Relaxed structures: amorphous Al0.5Ga0.5O0.91N0.39 on GaN

The learned potential PET-MAD made the insulator by melting and quenching. DFT then relaxed each cell, the stacks only partly.

A periodic stack with two interfaces, and hydrogen caps where the channel is cut (Al30Ga150H18N146O60), relaxed in r2SCAN:
404
Lattice="9.5674 5.5237 0 -9.5674 5.5237 0 0 0 47.8625" pbc="T T T"
Ga 1.606 2.77 0.028
Ga -3.223 5.494 0.041
Ga 3.174 5.536 0.132
Ga 6.418 5.538 0.051
Ga 0.003 5.579 0.051
Ga -1.616 8.262 0.095
Ga 4.748 8.299 0.109
N -0.026 1.864 0.573
N -4.841 4.628 0.629
N -1.591 4.597 0.587
N 4.799 4.596 0.615
N 3.129 7.395 0.649
N -3.197 1.859 0.694
N 3.186 1.866 0.658
N -7.995 4.648 0.651
N 1.574 4.615 0.685
N -3.225 7.341 0.664
N -0.001 7.395 0.693
N -1.594 10.111 0.656
Ga -3.184 1.847 2.615
Ga -0.006 1.845 2.562
Ga -7.971 4.614 2.577
Ga -4.801 4.616 2.583
Ga -1.593 4.596 2.575
Ga 1.589 4.6 2.62
Ga 4.792 4.594 2.591
Ga -6.376 7.362 2.585
Ga -3.2 7.362 2.607
Ga 0.007 7.372 2.618
Ga 3.174 7.377 2.608
Ga -1.589 10.127 2.605
N 0 0 3.237
N -4.784 2.762 3.237
N -1.595 2.762 3.237
N 1.595 2.762 3.237
N 4.784 2.762 3.237
N -6.378 5.524 3.237
N -3.189 5.524 3.237
N 0 5.524 3.237
N 3.189 5.524 3.237
N 6.378 5.524 3.237
N -1.595 8.286 3.237
N 1.595 8.286 3.237
Ga 0 0 5.194
Ga -4.784 2.762 5.194
Ga -1.595 2.762 5.194
Ga 1.595 2.762 5.194
Ga 4.784 2.762 5.194
Ga -6.378 5.524 5.194
Ga -3.189 5.524 5.194
Ga 0 5.524 5.194
Ga 3.189 5.524 5.194
Ga 6.378 5.524 5.194
Ga -1.595 8.286 5.194
Ga 1.595 8.286 5.194
N -3.189 1.841 5.835
N 0 1.841 5.835
N 3.189 1.841 5.835
N -7.973 4.603 5.835
N -4.784 4.603 5.835
N -1.595 4.603 5.835
N 1.595 4.603 5.835
N 4.784 4.603 5.835
N 7.973 4.603 5.835
N -3.189 7.365 5.835
N 0 7.365 5.835
N 3.189 7.365 5.835
Ga -3.189 1.841 7.792
Ga 0 1.841 7.792
Ga 3.189 1.841 7.792
Ga -7.973 4.603 7.792
Ga -4.784 4.603 7.792
Ga -1.595 4.603 7.792
Ga 1.595 4.603 7.792
Ga 4.784 4.603 7.792
Ga 7.973 4.603 7.792
Ga -3.189 7.365 7.792
Ga 0 7.365 7.792
Ga 3.189 7.365 7.792
N 0 0 8.432
N -4.784 2.762 8.432
N -1.595 2.762 8.432
N 1.595 2.762 8.432
N 4.784 2.762 8.432
N -6.378 5.524 8.432
N -3.189 5.524 8.432
N 0 5.524 8.432
N 3.189 5.524 8.432
N 6.378 5.524 8.432
N -1.595 8.286 8.432
N 1.595 8.286 8.432
Ga 0 0 10.389
Ga -4.784 2.762 10.389
Ga -1.595 2.762 10.389
Ga 1.595 2.762 10.389
Ga 4.784 2.762 10.389
Ga -6.378 5.524 10.389
Ga -3.189 5.524 10.389
Ga 0 5.524 10.389
Ga 3.189 5.524 10.389
Ga 6.378 5.524 10.389
Ga -1.595 8.286 10.389
Ga 1.595 8.286 10.389
N -3.189 1.841 11.029
N 0 1.841 11.029
N 3.189 1.841 11.029
N -7.973 4.603 11.029
N -4.784 4.603 11.029
N -1.595 4.603 11.029
N 1.595 4.603 11.029
N 4.784 4.603 11.029
N 7.973 4.603 11.029
N -3.189 7.365 11.029
N 0 7.365 11.029
N 3.189 7.365 11.029
H -3.189 1.841 12.049
H 0 1.841 12.049
H 3.189 1.841 12.049
H -7.973 4.603 12.049
H -1.595 4.603 12.049
H 4.784 4.603 12.049
H -3.189 7.365 12.049
H 0 7.365 12.049
H 3.189 7.365 12.049
H -3.189 1.841 16.009
H 0 1.841 16.009
H 3.189 1.841 16.009
H -7.973 4.603 16.009
H -1.595 4.603 16.009
H 4.784 4.603 16.009
H -3.189 7.365 16.009
H 0 7.365 16.009
H 3.189 7.365 16.009
N -3.189 1.841 17.029
N 0 1.841 17.029
N 3.189 1.841 17.029
N -7.973 4.603 17.029
N -4.784 4.603 17.029
N -1.595 4.603 17.029
N 1.595 4.603 17.029
N 4.784 4.603 17.029
N 7.973 4.603 17.029
N -3.189 7.365 17.029
N 0 7.365 17.029
N 3.189 7.365 17.029
Ga 0 0 17.669
Ga -4.784 2.762 17.669
Ga -1.595 2.762 17.669
Ga 1.595 2.762 17.669
Ga 4.784 2.762 17.669
Ga -6.378 5.524 17.669
Ga -3.189 5.524 17.669
Ga 0 5.524 17.669
Ga 3.189 5.524 17.669
Ga 6.378 5.524 17.669
Ga -1.595 8.286 17.669
Ga 1.595 8.286 17.669
N 0 0 19.626
N -4.784 2.762 19.626
N -1.595 2.762 19.626
N 1.595 2.762 19.626
N 4.784 2.762 19.626
N -6.378 5.524 19.626
N -3.189 5.524 19.626
N 0 5.524 19.626
N 3.189 5.524 19.626
N 6.378 5.524 19.626
N -1.595 8.286 19.626
N 1.595 8.286 19.626
Ga -3.189 1.841 20.266
Ga 0 1.841 20.266
Ga 3.189 1.841 20.266
Ga -7.973 4.603 20.266
Ga -4.784 4.603 20.266
Ga -1.595 4.603 20.266
Ga 1.595 4.603 20.266
Ga 4.784 4.603 20.266
Ga 7.973 4.603 20.266
Ga -3.189 7.365 20.266
Ga 0 7.365 20.266
Ga 3.189 7.365 20.266
N -3.189 1.841 22.223
N 0 1.841 22.223
N 3.189 1.841 22.223
N -7.973 4.603 22.223
N -4.784 4.603 22.223
N -1.595 4.603 22.223
N 1.595 4.603 22.223
N 4.784 4.603 22.223
N 7.973 4.603 22.223
N -3.189 7.365 22.223
N 0 7.365 22.223
N 3.189 7.365 22.223
Ga 0 0 22.863
Ga -4.784 2.762 22.863
Ga -1.595 2.762 22.863
Ga 1.595 2.762 22.863
Ga 4.784 2.762 22.863
Ga -6.378 5.524 22.863
Ga -3.189 5.524 22.863
Ga 0 5.524 22.863
Ga 3.189 5.524 22.863
Ga 6.378 5.524 22.863
Ga -1.595 8.286 22.863
Ga 1.595 8.286 22.863
N 0 0 24.82
N -4.784 2.762 24.82
N -1.595 2.762 24.82
N 1.595 2.762 24.82
N 4.784 2.762 24.82
N -6.378 5.524 24.82
N -3.189 5.524 24.82
N 0 5.524 24.82
N 3.189 5.524 24.82
N 6.378 5.524 24.82
N -1.595 8.286 24.82
N 1.595 8.286 24.82
Ga 1.603 4.6 25.431
Ga 4.795 4.609 25.435
Ga -0.014 1.835 25.468
Ga -7.961 4.611 25.483
Ga -4.79 4.604 25.509
Ga -1.599 4.598 25.456
Ga 7.971 4.604 25.468
Ga -6.381 7.354 25.477
Ga -3.182 7.36 25.456
Ga 0.004 7.375 25.476
Ga 3.192 7.365 25.465
Ga 6.379 7.363 25.466
N -0.025 1.8 27.406
N -7.917 4.614 27.435
N -1.575 4.607 27.373
N 1.642 4.589 27.358
N 4.827 4.602 27.357
N -6.373 7.347 27.439
N 3.198 7.341 27.421
N -3.172 7.351 27.403
N 6.37 7.35 27.379
N -1.575 10.102 27.408
N -4.789 4.593 27.503
N 0.03 7.388 27.457
Ga 4.794 2.779 27.939
Ga 1.557 2.752 27.991
Ga 0.048 5.504 27.952
Ga 3.24 5.483 27.973
Ga -1.586 8.279 28.05
Ga 0.026 11.011 28.036
Ga -1.606 2.752 28.102
Ga -3.152 5.5 28.074
Ga 6.401 5.52 28.094
Ga 4.802 8.248 28.061
Ga 1.638 8.305 28.075
Ga -6.37 5.537 28.222
O 1.403 2.757 29.793
O 4.938 2.892 29.809
O 0.084 5.304 29.756
N -1.889 2.891 29.923
O 3.418 5.41 29.854
O 2.01 8.406 29.907
O 0.082 10.523 29.863
N 6.494 5.588 29.969
N -3.087 5.714 29.999
O 4.779 7.975 29.959
O -1.823 8.36 29.967
N -6.472 5.652 30.23
Ga -1.5 4.573 30.517
Al 6.395 7.335 30.526
Al -3.259 7.505 30.525
Ga 7.961 4.64 30.587
Ga 3.209 7.184 30.717
Al 4.242 4.158 30.887
Al 2.196 1.743 30.987
Ga -4.737 5.378 30.962
Ga 1.555 9.952 30.967
Ga 1.316 4.548 31.055
O 1.892 6.265 31.721
N 2.753 3.338 31.783
O -0.342 4.485 32.044
O -4.17 7.128 32.021
O -8.261 6.221 32.076
O 6.201 7.297 32.316
O 5.023 4.522 32.38
N 8.018 4.63 32.51
O -4.067 4.647 32.571
O 3.521 8.014 32.553
N 0.839 9.054 32.716
Ga 6.41 5.528 32.9
O -1.678 6.837 33.004
Al 1.843 7.487 33.009
Al -4.437 2.953 33.15
Ga 0.133 10.924 33.155
Al -3.384 6.221 33.282
Al -0.927 8.518 33.305
Al -0.549 5.453 33.476
Ga 3.145 3.499 33.586
N 0.782 6.516 34.239
O 1.37 3.491 34.411
O -1.377 4.155 34.445
O 3.462 5.263 34.423
O -0.404 0.952 34.645
O -4.011 3.069 34.785
O 6.363 5.335 34.761
Al -0.186 2.791 34.884
O 4.408 2.911 34.997
O -3.221 6.02 35.034
Ga 1.83 5.273 35.249
Al 4.856 4.645 35.257
N -1.072 8.722 35.252
Al -2.951 4.229 35.445
Ga 8.013 5.111 35.706
Al 0.417 7.545 35.783
Ga -2.205 7.295 36.191
O 2.022 7.724 36.361
O -0.557 3.202 36.571
O -0.659 6.329 36.609
Al -5.061 8.087 36.846
O 4.877 4.39 37.001
O 1.677 4.854 36.95
O -3.345 4.223 37.174
N 7.567 5.917 37.324
Al -0.005 4.794 37.402
N -5.95 6.584 37.36
N -3.375 7.467 37.659
Ga -0.959 1.946 37.836
Ga -4.335 5.739 37.907
Al 2.904 7.67 37.867
Al 5.85 5.569 37.962
Ga -7.448 5.787 38.07
N 4.683 7.063 38.38
N 0.381 0.831 38.555
Al -3.717 3.09 38.621
N 2.401 9.431 38.565
O -0.746 8.961 38.691
N -0.281 4.604 39.115
Al 8.397 5.157 39.123
O 1.861 6.885 39.124
O -2.118 2.588 39.18
O 6.555 4.622 39.32
Ga -2.502 8.264 39.269
O -4.487 4.548 39.356
Ga 0.923 8.514 39.354
Ga 1.248 5.162 39.971
Ga -6.23 4.511 40.136
Ga 4.2 6.114 40.149
Ga 0.831 1.384 40.347
Al -1.221 3.722 40.423
N 2.991 4.727 40.605
N -7.011 6.21 40.576
O 8.893 5.61 40.857
N -2.231 7.646 40.974
O 0.696 8.615 41.158
N 0.28 2.915 41.261
O -2.517 4.313 41.399
N 5.414 6.734 41.359
O 0.381 5.957 41.464
Al -0.612 7.446 41.75
N -5.873 3.763 41.828
Ga 3.423 3.533 41.94
Al -4.057 4.511 42.101
O -4.674 6.176 42.315
Al -3.479 7.525 42.28
O 5.237 3.612 42.356
Ga -6.644 6.011 42.414
Ga 6.014 5.365 42.502
Al 1.826 8.785 42.553
Ga 9.224 5.582 42.669
Al 4.437 7.647 42.664
Al 1.284 6.183 42.926
Ga 0.789 2.862 43.028
O 2.697 7.226 42.968
N 2.681 2.286 43.263
N -8.189 4.914 43.348
N 0.2 7.605 43.446
O -4.017 3.44 43.581
O 7.576 5.313 43.565
O -0.366 1.658 43.846
O 1.37 4.653 43.791
O 4.919 6.253 43.791
O -2.715 7.185 43.777
Al -1.546 0.901 45.039
Ga 3.107 1.915 45.128
Al -8.247 4.869 45.223
Ga -0.128 7.534 45.206
Ga -3.402 3.639 45.252
Al -3.182 7.094 45.37
Al 1.736 4.799 45.485
Ga 4.824 6.352 45.526
O -1.915 2.618 45.893
N -6.825 5.783 45.908
O -3.258 5.369 46.01
O 9.331 5.545 45.974
O -4.702 7.891 45.968
O 1.156 8.711 46.034
O 1.904 3.147 46.082
O 3.238 5.564 46.109
O 6.493 5.721 46.074
O 0.422 5.826 46.107
O 4.808 8.146 46.128
O -1.718 7.794 46.17
Ga -6.434 5.577 47.714
Ga -1.638 2.752 47.774
Ga 9.544 5.526 47.833
Ga -4.801 8.262 47.832
Ga 1.545 8.358 47.843

A periodic stack with two interfaces, and hydrogen caps where the channel is cut (Al30Ga150H18N146O60), relaxed in r2SCAN:
404
Lattice="9.5674 5.5237 0 -9.5674 5.5237 0 0 0 48.1542" pbc="T T T"
Ga 1.571 2.785 0.119
Ga -0.031 5.527 0.092
Ga 3.191 5.516 0.119
Ga 1.588 8.31 0.124
Ga 4.784 8.273 0.122
N -0.036 1.866 0.642
N 3.188 1.868 0.645
N -7.969 4.633 0.63
N -4.832 4.617 0.619
N -1.65 4.625 0.597
N 4.783 4.561 0.586
N -3.203 7.334 0.575
N 6.364 7.31 0.635
N 1.577 4.627 0.701
N -0.015 7.377 0.674
N 3.182 7.362 0.699
N -1.589 10.125 0.658
Ga -0.014 1.841 2.584
Ga -7.972 4.619 2.585
Ga -4.79 4.616 2.581
Ga -1.613 4.603 2.567
Ga 1.591 4.605 2.637
Ga 4.798 4.59 2.566
Ga 7.976 4.606 2.58
Ga 6.386 7.347 2.58
Ga -6.369 7.369 2.589
Ga -3.19 7.357 2.551
Ga -0.009 7.37 2.614
Ga 3.189 7.367 2.638
N 0 0 3.237
N -4.784 2.762 3.237
N -1.595 2.762 3.237
N 1.595 2.762 3.237
N 4.784 2.762 3.237
N -6.378 5.524 3.237
N -3.189 5.524 3.237
N 0 5.524 3.237
N 3.189 5.524 3.237
N 6.378 5.524 3.237
N -1.595 8.286 3.237
N 1.595 8.286 3.237
Ga 0 0 5.194
Ga -4.784 2.762 5.194
Ga -1.595 2.762 5.194
Ga 1.595 2.762 5.194
Ga 4.784 2.762 5.194
Ga -6.378 5.524 5.194
Ga -3.189 5.524 5.194
Ga 0 5.524 5.194
Ga 3.189 5.524 5.194
Ga 6.378 5.524 5.194
Ga -1.595 8.286 5.194
Ga 1.595 8.286 5.194
N -3.189 1.841 5.835
N 0 1.841 5.835
N 3.189 1.841 5.835
N -7.973 4.603 5.835
N -4.784 4.603 5.835
N -1.595 4.603 5.835
N 1.595 4.603 5.835
N 4.784 4.603 5.835
N 7.973 4.603 5.835
N -3.189 7.365 5.835
N 0 7.365 5.835
N 3.189 7.365 5.835
Ga -3.189 1.841 7.792
Ga 0 1.841 7.792
Ga 3.189 1.841 7.792
Ga -7.973 4.603 7.792
Ga -4.784 4.603 7.792
Ga -1.595 4.603 7.792
Ga 1.595 4.603 7.792
Ga 4.784 4.603 7.792
Ga 7.973 4.603 7.792
Ga -3.189 7.365 7.792
Ga 0 7.365 7.792
Ga 3.189 7.365 7.792
N 0 0 8.432
N -4.784 2.762 8.432
N -1.595 2.762 8.432
N 1.595 2.762 8.432
N 4.784 2.762 8.432
N -6.378 5.524 8.432
N -3.189 5.524 8.432
N 0 5.524 8.432
N 3.189 5.524 8.432
N 6.378 5.524 8.432
N -1.595 8.286 8.432
N 1.595 8.286 8.432
Ga 0 0 10.389
Ga -4.784 2.762 10.389
Ga -1.595 2.762 10.389
Ga 1.595 2.762 10.389
Ga 4.784 2.762 10.389
Ga -6.378 5.524 10.389
Ga -3.189 5.524 10.389
Ga 0 5.524 10.389
Ga 3.189 5.524 10.389
Ga 6.378 5.524 10.389
Ga -1.595 8.286 10.389
Ga 1.595 8.286 10.389
N -3.189 1.841 11.029
N 0 1.841 11.029
N 3.189 1.841 11.029
N -7.973 4.603 11.029
N -4.784 4.603 11.029
N -1.595 4.603 11.029
N 1.595 4.603 11.029
N 4.784 4.603 11.029
N 7.973 4.603 11.029
N -3.189 7.365 11.029
N 0 7.365 11.029
N 3.189 7.365 11.029
H -3.189 1.841 12.049
H 0 1.841 12.049
H 3.189 1.841 12.049
H -7.973 4.603 12.049
H -1.595 4.603 12.049
H 4.784 4.603 12.049
H -3.189 7.365 12.049
H 0 7.365 12.049
H 3.189 7.365 12.049
H -3.189 1.841 16.009
H 0 1.841 16.009
H 3.189 1.841 16.009
H -7.973 4.603 16.009
H -1.595 4.603 16.009
H 4.784 4.603 16.009
H -3.189 7.365 16.009
H 0 7.365 16.009
H 3.189 7.365 16.009
N -3.189 1.841 17.029
N 0 1.841 17.029
N 3.189 1.841 17.029
N -7.973 4.603 17.029
N -4.784 4.603 17.029
N -1.595 4.603 17.029
N 1.595 4.603 17.029
N 4.784 4.603 17.029
N 7.973 4.603 17.029
N -3.189 7.365 17.029
N 0 7.365 17.029
N 3.189 7.365 17.029
Ga 0 0 17.669
Ga -4.784 2.762 17.669
Ga -1.595 2.762 17.669
Ga 1.595 2.762 17.669
Ga 4.784 2.762 17.669
Ga -6.378 5.524 17.669
Ga -3.189 5.524 17.669
Ga 0 5.524 17.669
Ga 3.189 5.524 17.669
Ga 6.378 5.524 17.669
Ga -1.595 8.286 17.669
Ga 1.595 8.286 17.669
N 0 0 19.626
N -4.784 2.762 19.626
N -1.595 2.762 19.626
N 1.595 2.762 19.626
N 4.784 2.762 19.626
N -6.378 5.524 19.626
N -3.189 5.524 19.626
N 0 5.524 19.626
N 3.189 5.524 19.626
N 6.378 5.524 19.626
N -1.595 8.286 19.626
N 1.595 8.286 19.626
Ga -3.189 1.841 20.266
Ga 0 1.841 20.266
Ga 3.189 1.841 20.266
Ga -7.973 4.603 20.266
Ga -4.784 4.603 20.266
Ga -1.595 4.603 20.266
Ga 1.595 4.603 20.266
Ga 4.784 4.603 20.266
Ga 7.973 4.603 20.266
Ga -3.189 7.365 20.266
Ga 0 7.365 20.266
Ga 3.189 7.365 20.266
N -3.189 1.841 22.223
N 0 1.841 22.223
N 3.189 1.841 22.223
N -7.973 4.603 22.223
N -4.784 4.603 22.223
N -1.595 4.603 22.223
N 1.595 4.603 22.223
N 4.784 4.603 22.223
N 7.973 4.603 22.223
N -3.189 7.365 22.223
N 0 7.365 22.223
N 3.189 7.365 22.223
Ga 0 0 22.863
Ga -4.784 2.762 22.863
Ga -1.595 2.762 22.863
Ga 1.595 2.762 22.863
Ga 4.784 2.762 22.863
Ga -6.378 5.524 22.863
Ga -3.189 5.524 22.863
Ga 0 5.524 22.863
Ga 3.189 5.524 22.863
Ga 6.378 5.524 22.863
Ga -1.595 8.286 22.863
Ga 1.595 8.286 22.863
N 0 0 24.82
N -4.784 2.762 24.82
N -1.595 2.762 24.82
N 1.595 2.762 24.82
N 4.784 2.762 24.82
N -6.378 5.524 24.82
N -3.189 5.524 24.82
N 0 5.524 24.82
N 3.189 5.524 24.82
N 6.378 5.524 24.82
N -1.595 8.286 24.82
N 1.595 8.286 24.82
Ga -7.959 4.598 25.424
Ga -4.78 4.608 25.45
Ga 3.19 1.846 25.471
Ga 0.005 1.856 25.455
Ga -1.593 4.603 25.47
Ga 1.591 4.604 25.455
Ga 4.788 4.6 25.492
Ga 7.966 4.601 25.481
Ga -3.187 7.369 25.497
Ga -0.007 7.369 25.477
Ga 3.191 7.367 25.454
Ga 6.383 7.357 25.489
N -7.914 4.589 27.348
N 0.028 1.869 27.392
N -4.756 4.616 27.395
N -1.589 4.61 27.415
N 1.592 4.63 27.382
N 7.982 4.626 27.434
N -6.36 7.369 27.407
N -0.012 7.387 27.431
N 3.214 7.375 27.406
N 4.786 4.593 27.474
N 6.383 7.349 27.457
N -3.177 7.376 27.487
Ga -9.495 5.548 27.879
Ga -4.755 2.786 28.006
Ga -6.35 5.534 28.028
Ga 0.005 5.533 28.05
Ga 3.181 5.524 28.004
Ga 1.6 8.289 28.034
Ga -1.569 2.747 28.093
Ga 1.605 2.79 28.116
Ga -3.173 5.517 28.055
Ga -4.794 8.276 28.113
Ga 6.368 5.524 28.194
Ga -1.591 8.315 28.161
O -9.225 5.398 29.734
O -1.555 2.82 29.895
O -5.028 2.948 29.903
N 1.901 2.988 29.933
O -3.237 5.211 29.947
O 2.965 5.793 29.891
N -6.323 5.538 29.973
N 0.027 5.528 29.998
O -4.829 8.052 30.031
N 1.643 8.319 29.983
N 6.477 5.279 30.073
N -1.515 8.435 30.122
Ga 8.307 4.798 30.385
Al 3.126 1.824 30.549
Al -7.847 4.588 30.499
Al 1.664 4.661 30.529
Al 3.208 7.448 30.492
Ga -1.523 4.486 30.553
Al -4.793 4.633 30.643
Ga 0.03 7.384 30.617
Ga -3.506 8.878 31.078
Al 6.521 6.167 31.74
O 8.288 5.76 31.972
O 3.495 7.408 32.241
O 2.756 1.624 32.303
O -3.138 2.34 32.314
O 1.892 4.681 32.316
O 1.56 10.082 32.275
O -1.594 4.641 32.42
N -4.997 4.671 32.528
N 5.545 4.762 32.613
N 0.248 7.204 32.578
N -3.038 7.671 32.667
Al 1.833 3.015 33.049
Ga -1.472 6.479 33.006
O 0.161 2.389 33.106
Al -4.705 2.847 33.081
Ga 2.023 6.533 33.168
Al -1.588 2.971 33.308
Al -6.779 5.57 33.258
Al -0.363 0.534 33.498
Ga -4.096 6.219 33.479
Ga 0.573 8.896 33.467
Ga -2.749 9.383 33.783
O -0.936 9.762 34.014
Ga 4.267 4.739 34.135
O -1.737 1.308 34.27
O 3.025 3.261 34.392
O -8.369 5.666 34.44
O 1.868 8.19 34.521
O 2.96 5.953 34.644
O -2.389 6.274 34.647
N -5.56 6.097 34.695
O 5.239 7.869 34.717
O -1.701 3.707 34.958
N 5.871 4.867 35.335
Al 6.446 6.744 35.326
Ga 3.367 2.034 35.847
Al -2.222 5.1 35.881
Ga 2.288 7.173 36.037
Ga -5.536 4.765 36.084
Al -8.516 5.892 36.237
O 0.745 2.075 36.276
Ga -0.792 2.92 36.397
O -3.747 5.089 36.789
O 3.441 8.6 36.754
O -2.173 1.66 36.878
O -6.876 5.856 36.885
Ga 5.49 4.166 37.015
O 0.451 7.455 37.028
O -0.898 4.788 37.062
O 2.088 5.556 37.155
N 4.034 3.075 37.257
O -0.104 10.459 37.262
Al 0.422 5.787 37.745
Al 2.818 4.174 38.14
Ga 8 5.915 38.126
Ga 0.45 8.893 38.217
Ga -3.694 5.815 38.528
Al 3.598 8.707 38.504
O 1.266 3.498 38.641
N 6.365 4.864 38.585
N -2.555 7.098 39.039
N -5.014 4.699 39.218
O 4.775 7.557 39.223
N 1.97 8.776 39.251
O 0.259 5.986 39.54
Al -2.725 8.865 39.58
N -0.681 1.144 39.651
N 3.367 5.011 39.683
Al 4.955 5.835 39.722
O -0.853 8.871 39.704
Ga 0.948 2.297 39.953
Al -1.072 6.999 40.142
Ga -5.939 5.823 40.434
Ga -4.226 3.397 40.468
Al 1.725 5.227 40.466
O -2.507 3.252 40.843
Ga 0.149 10.815 40.843
N -7.672 6.31 40.859
Al -1.996 1.616 40.959
Ga 2.017 8.443 41.052
O 6.016 6.164 41.169
O 1.09 3.703 41.288
O -4.534 6.444 41.324
O -3.29 8.979 41.306
O -5.75 3.395 41.604
O 1.783 6.644 41.633
O -1.519 7.175 41.876
O 8.378 6.025 42.095
Al -3.371 7.338 42.197
N 0.863 9.556 42.153
Ga 6.863 4.925 42.376
Ga -7.595 5.682 42.85
Ga -0.58 8.54 42.991
Ga 1.429 3.295 43.071
Ga -5.415 3.471 43.432
Al 1.778 6.484 43.378
N 1.44 1.635 43.781
O -6.008 5.193 43.817
O -3.734 3.284 43.934
O -3.818 7.153 43.93
N -2.022 9.529 43.89
N 1.772 4.806 43.981
O 0.339 7.333 44.052
O 3.105 7.507 44.071
Al -5.011 6.275 45.224
Ga -3.068 8.363 45.213
Ga 1.336 1.245 45.594
Al -3.455 3.5 45.614
Al 8.157 4.73 45.611
Al 1.624 4.648 45.758
Al 3.2 7.342 45.831
Al 0.095 7.352 45.797
O -3.776 5.228 46.146
N 0.006 0.121 46.217
O -4.607 7.902 46.189
N -1.396 8.322 46.224
O -2.012 2.962 46.34
O 6.551 5.046 46.27
O -6.527 6.019 46.259
O 1.527 3.01 46.418
O 0.24 5.661 46.377
O 3.014 5.652 46.395
O 1.652 8.044 46.408
O 4.632 8.183 46.393
Ga -3.261 5.501 48.024
Ga -4.793 8.248 48.042
Ga -0.018 0.017 48.087
Ga -1.631 2.754 48.076
Ga 6.389 5.473 48.055
Ga -6.416 5.571 48.083
Ga -1.608 8.3 48.134
